Relaxed structures from a DFT study of SiCl3 adsorbed on Ni(111)

They can include metastable forms and reference structures, such as a clean host or a free molecule. Learned potentials proposed many of the starting structures, and made any amorphous part.

A slab (Cl3Ni64Si, net moment 38.9 μB), relaxed in rev-vdW-DF2 with the first 32 atoms held:
68
Lattice="9.8909 0 0 -4.9455 8.5658 0 0 0 22.5" pbc="T T F"
Ni 0 0 6
Ni 2.473 0 6
Ni 4.946 0 6
Ni 7.418 0 6
Ni -1.236 2.141 6
Ni 1.236 2.141 6
Ni 3.709 2.141 6
Ni 6.182 2.141 6
Ni -2.473 4.283 6
Ni 0 4.283 6
Ni 2.473 4.283 6
Ni 4.946 4.283 6
Ni -3.709 6.424 6
Ni -1.236 6.424 6
Ni 1.236 6.424 6
Ni 3.709 6.424 6
Ni 0 1.428 8.019
Ni 2.473 1.428 8.019
Ni 4.946 1.428 8.019
Ni 7.418 1.428 8.019
Ni -1.236 3.569 8.019
Ni 1.236 3.569 8.019
Ni 3.709 3.569 8.019
Ni 6.182 3.569 8.019
Ni -2.473 5.71 8.019
Ni 0 5.71 8.019
Ni 2.473 5.71 8.019
Ni 4.946 5.71 8.019
Ni -3.709 7.852 8.019
Ni -1.236 7.852 8.019
Ni 1.236 7.852 8.019
Ni 3.709 7.852 8.019
Ni 1.238 0.71 10.031
Ni 3.713 0.71 10.032
Ni 6.189 0.714 10.028
Ni 7.423 2.847 10.023
Ni 2.475 2.853 10.032
Ni 4.948 2.851 10.011
Ni -1.226 4.998 10.004
Ni 1.244 4.994 10.028
Ni 3.716 4.996 10.027
Ni 6.182 4.998 10.023
Ni 0.005 7.139 10.028
Ni 2.487 7.141 10.029
Ni 8.661 0.729 10.067
Ni -0.01 2.847 10.053
Ni -2.48 7.126 10.053
Ni 4.966 7.128 10.068
Ni 0.007 -0.001 12.034
Ni 2.479 0.004 12.025
Ni 1.249 2.137 12.026
Ni 3.7 2.131 12.035
Ni 6.152 2.128 12.038
Ni -2.447 4.292 11.961
Ni 0.026 4.296 12.009
Ni 2.474 4.283 12.026
Ni 4.923 4.258 12.032
Ni -1.206 6.432 12.011
Ni 1.247 6.427 12.027
Ni 3.7 6.418 12.026
Ni 0.004 8.561 12.027
Ni 2.468 8.556 12.025
Ni -1.236 2.146 12.166
Ni -3.7 6.414 12.167
Si 6.154 3.574 13.843
Cl 8.203 2.761 14.416
Cl 6.499 5.738 14.433
Cl 5.077 2.943 15.497

A slab (Cl3Ni64Si, net moment 39.3 μB), relaxed in rev-vdW-DF2 with the first 32 atoms held:
68
Lattice="9.8909 0 0 -4.9455 8.5658 0 0 0 22.5" pbc="T T F"
Ni 0 0 6
Ni 2.473 0 6
Ni 4.946 0 6
Ni 7.418 0 6
Ni -1.236 2.141 6
Ni 1.236 2.141 6
Ni 3.709 2.141 6
Ni 6.182 2.141 6
Ni -2.473 4.283 6
Ni 0 4.283 6
Ni 2.473 4.283 6
Ni 4.946 4.283 6
Ni -3.709 6.424 6
Ni -1.236 6.424 6
Ni 1.236 6.424 6
Ni 3.709 6.424 6
Ni 0 1.428 8.019
Ni 2.473 1.428 8.019
Ni 4.946 1.428 8.019
Ni 7.418 1.428 8.019
Ni -1.236 3.569 8.019
Ni 1.236 3.569 8.019
Ni 3.709 3.569 8.019
Ni 6.182 3.569 8.019
Ni -2.473 5.71 8.019
Ni 0 5.71 8.019
Ni 2.473 5.71 8.019
Ni 4.946 5.71 8.019
Ni -3.709 7.852 8.019
Ni -1.236 7.852 8.019
Ni 1.236 7.852 8.019
Ni 3.709 7.852 8.019
Ni 1.24 0.717 10.022
Ni 3.711 0.713 10.027
Ni 6.188 0.712 10.025
Ni 8.664 0.723 10.041
Ni 7.432 2.848 10.045
Ni 2.472 2.851 10.022
Ni 4.949 2.854 10.029
Ni -1.223 4.988 10.045
Ni 1.233 4.985 10.041
Ni 3.709 4.991 10.027
Ni 6.188 4.993 10.026
Ni -2.469 7.136 10.029
Ni 0.005 7.134 10.025
Ni 2.48 7.134 10.024
Ni 4.95 7.141 10.027
Ni -0.011 2.862 10.071
Ni 4.946 0 12.024
Ni 1.262 2.126 12.038
Ni 3.719 2.136 12.026
Ni 6.167 2.138 12.015
Ni 2.505 4.277 12.017
Ni 4.949 4.283 12.028
Ni 7.397 4.295 12.012
Ni -3.707 6.421 12.028
Ni -1.241 6.439 12.015
Ni 1.252 6.44 12.011
Ni 3.718 6.419 12.023
Ni -4.925 8.541 12.017
Ni 2.467 8.545 12.011
Ni -2.463 8.56 12.026
Ni 8.629 2.119 12.14
Ni 0.007 4.316 12.14
Si 0.477 2.581 13.999
Cl 8.417 1.817 14.56
Cl 0.16 4.652 14.559
Cl 1.673 1.892 15.55

A slab (Cl3Ni64Si, net moment 38.9 μB), relaxed in rev-vdW-DF2 with the first 32 atoms held:
68
Lattice="9.8909 0 0 -4.9455 8.5658 0 0 0 22.5" pbc="T T F"
Ni 0 0 6
Ni 2.473 0 6
Ni 4.946 0 6
Ni 7.418 0 6
Ni -1.236 2.141 6
Ni 1.236 2.141 6
Ni 3.709 2.141 6
Ni 6.182 2.141 6
Ni -2.473 4.283 6
Ni 0 4.283 6
Ni 2.473 4.283 6
Ni 4.946 4.283 6
Ni -3.709 6.424 6
Ni -1.236 6.424 6
Ni 1.236 6.424 6
Ni 3.709 6.424 6
Ni 0 1.428 8.019
Ni 2.473 1.428 8.019
Ni 4.946 1.428 8.019
Ni 7.418 1.428 8.019
Ni -1.236 3.569 8.019
Ni 1.236 3.569 8.019
Ni 3.709 3.569 8.019
Ni 6.182 3.569 8.019
Ni -2.473 5.71 8.019
Ni 0 5.71 8.019
Ni 2.473 5.71 8.019
Ni 4.946 5.71 8.019
Ni -3.709 7.852 8.019
Ni -1.236 7.852 8.019
Ni 1.236 7.852 8.019
Ni 3.709 7.852 8.019
Ni 1.253 0.712 10.023
Ni 8.646 0.713 10.021
Ni 4.95 2.848 10.031
Ni 0.005 2.851 10.026
Ni 2.483 2.854 10.027
Ni 7.418 2.854 10.026
Ni -1.235 4.999 10.029
Ni 1.245 5 10.029
Ni 3.716 4.994 10.021
Ni 6.185 4.993 10.02
Ni 0.005 7.138 10.033
Ni 4.949 7.136 10.002
Ni 3.701 0.699 10.069
Ni 6.199 0.699 10.069
Ni -2.473 7.147 10.054
Ni 2.482 7.147 10.054
Ni 0.005 0.016 11.955
Ni 3.717 2.15 12.029
Ni -1.233 2.167 12.008
Ni 1.241 2.168 12.009
Ni 6.181 2.15 12.029
Ni -2.468 4.285 12.022
Ni 0.006 4.289 12.027
Ni 2.478 4.287 12.023
Ni 4.951 4.265 12.032
Ni -1.227 6.413 12.024
Ni 1.237 6.415 12.025
Ni 3.727 6.395 12.043
Ni 6.176 6.395 12.039
Ni 0.003 8.558 12.037
Ni 2.467 0.005 12.168
Ni 7.431 0.007 12.164
Si 4.96 7.145 13.847
Cl -3.22 8.522 14.433
Cl 3.233 8.518 14.418
Cl 4.955 5.902 15.506

A slab (Cl3Ni64Si, net moment 39.3 μB), relaxed in rev-vdW-DF2 with the first 32 atoms held:
68
Lattice="9.8909 0 0 -4.9455 8.5658 0 0 0 22.5" pbc="T T F"
Ni 0 0 6
Ni 2.473 0 6
Ni 4.946 0 6
Ni 7.418 0 6
Ni -1.236 2.141 6
Ni 1.236 2.141 6
Ni 3.709 2.141 6
Ni 6.182 2.141 6
Ni -2.473 4.283 6
Ni 0 4.283 6
Ni 2.473 4.283 6
Ni 4.946 4.283 6
Ni -3.709 6.424 6
Ni -1.236 6.424 6
Ni 1.236 6.424 6
Ni 3.709 6.424 6
Ni 0 1.428 8.019
Ni 2.473 1.428 8.019
Ni 4.946 1.428 8.019
Ni 7.418 1.428 8.019
Ni -1.236 3.569 8.019
Ni 1.236 3.569 8.019
Ni 3.709 3.569 8.019
Ni 6.182 3.569 8.019
Ni -2.473 5.71 8.019
Ni 0 5.71 8.019
Ni 2.473 5.71 8.019
Ni 4.946 5.71 8.019
Ni -3.709 7.852 8.019
Ni -1.236 7.852 8.019
Ni 1.236 7.852 8.019
Ni 3.709 7.852 8.019
Ni 1.241 0.709 10.029
Ni 3.714 0.716 10.035
Ni 6.186 0.713 10.031
Ni 8.659 0.711 10.027
Ni 0.005 2.853 10.03
Ni 2.482 2.855 10.03
Ni 4.948 2.853 10.022
Ni 7.42 2.856 10.034
Ni -1.235 4.994 10.036
Ni 1.244 4.994 10.029
Ni 3.713 5.006 10.04
Ni 6.187 4.995 10.02
Ni -2.473 7.134 10.029
Ni 0.006 7.137 10.028
Ni 2.487 7.13 10.052
Ni 4.939 7.127 10.053
Ni 0.012 0.016 12.02
Ni 7.417 0.015 12.018
Ni -1.23 2.143 12.028
Ni 1.24 2.139 12.026
Ni 3.715 2.134 12.04
Ni 6.187 2.133 12.031
Ni -2.46 4.281 12.043
Ni 0.004 4.278 12.027
Ni 2.464 4.272 12.02
Ni 4.962 4.266 12.017
Ni -3.684 6.423 12.021
Ni -1.229 6.427 12.028
Ni 1.221 6.423 12.021
Ni -2.468 8.565 12.027
Ni 0.003 8.563 12.031
Ni 3.702 6.438 12.15
Si 4.825 4.567 14.135
Cl 3.739 6.419 14.54
Cl 3.73 3.178 15.241
Cl 6.581 4.849 15.227

A slab (Cl3Ni64Si, net moment 39 μB), relaxed in rev-vdW-DF2 with the first 32 atoms held:
68
Lattice="9.8909 0 0 -4.9455 8.5658 0 0 0 22.5" pbc="T T F"
Ni 0 0 6
Ni 2.473 0 6
Ni 4.946 0 6
Ni 7.418 0 6
Ni -1.236 2.141 6
Ni 1.236 2.141 6
Ni 3.709 2.141 6
Ni 6.182 2.141 6
Ni -2.473 4.283 6
Ni 0 4.283 6
Ni 2.473 4.283 6
Ni 4.946 4.283 6
Ni -3.709 6.424 6
Ni -1.236 6.424 6
Ni 1.236 6.424 6
Ni 3.709 6.424 6
Ni 0 1.428 8.019
Ni 2.473 1.428 8.019
Ni 4.946 1.428 8.019
Ni 7.418 1.428 8.019
Ni -1.236 3.569 8.019
Ni 1.236 3.569 8.019
Ni 3.709 3.569 8.019
Ni 6.182 3.569 8.019
Ni -2.473 5.71 8.019
Ni 0 5.71 8.019
Ni 2.473 5.71 8.019
Ni 4.946 5.71 8.019
Ni -3.709 7.852 8.019
Ni -1.236 7.852 8.019
Ni 1.236 7.852 8.019
Ni 3.709 7.852 8.019
Ni 1.244 0.715 10.029
Ni 3.715 0.709 10.021
Ni 6.183 0.716 10.036
Ni 8.657 0.712 10.03
Ni 0.003 2.854 10.031
Ni 2.477 2.862 10.041
Ni 4.95 2.853 10.012
Ni 7.417 2.853 10.037
Ni -1.231 4.991 10.036
Ni 3.705 4.989 10.041
Ni 6.189 4.994 10.021
Ni -2.465 7.134 10.029
Ni 0.008 7.136 10.036
Ni 2.475 7.136 10.031
Ni 4.949 7.132 10.029
Ni 1.258 4.984 10.066
Ni 7.423 0.006 12.027
Ni 1.228 2.127 12.017
Ni 3.722 2.119 12.011
Ni 8.652 2.135 12.027
Ni -2.46 4.286 12.042
Ni -0.008 4.278 12.029
Ni 4.971 4.283 12.011
Ni -3.704 6.428 12.02
Ni -1.235 6.423 12.031
Ni 1.236 6.433 12.029
Ni 3.717 6.439 12.017
Ni -4.942 8.564 12.029
Ni -2.473 8.56 12.02
Ni 0.004 8.553 12.042
Ni 6.178 2.143 12.079
Ni 2.476 4.281 12.158
Si 4.92 2.869 13.924
Cl 2.965 4.003 14.392
Cl 4.582 1.176 15.123
Cl 6.224 4.008 15.118
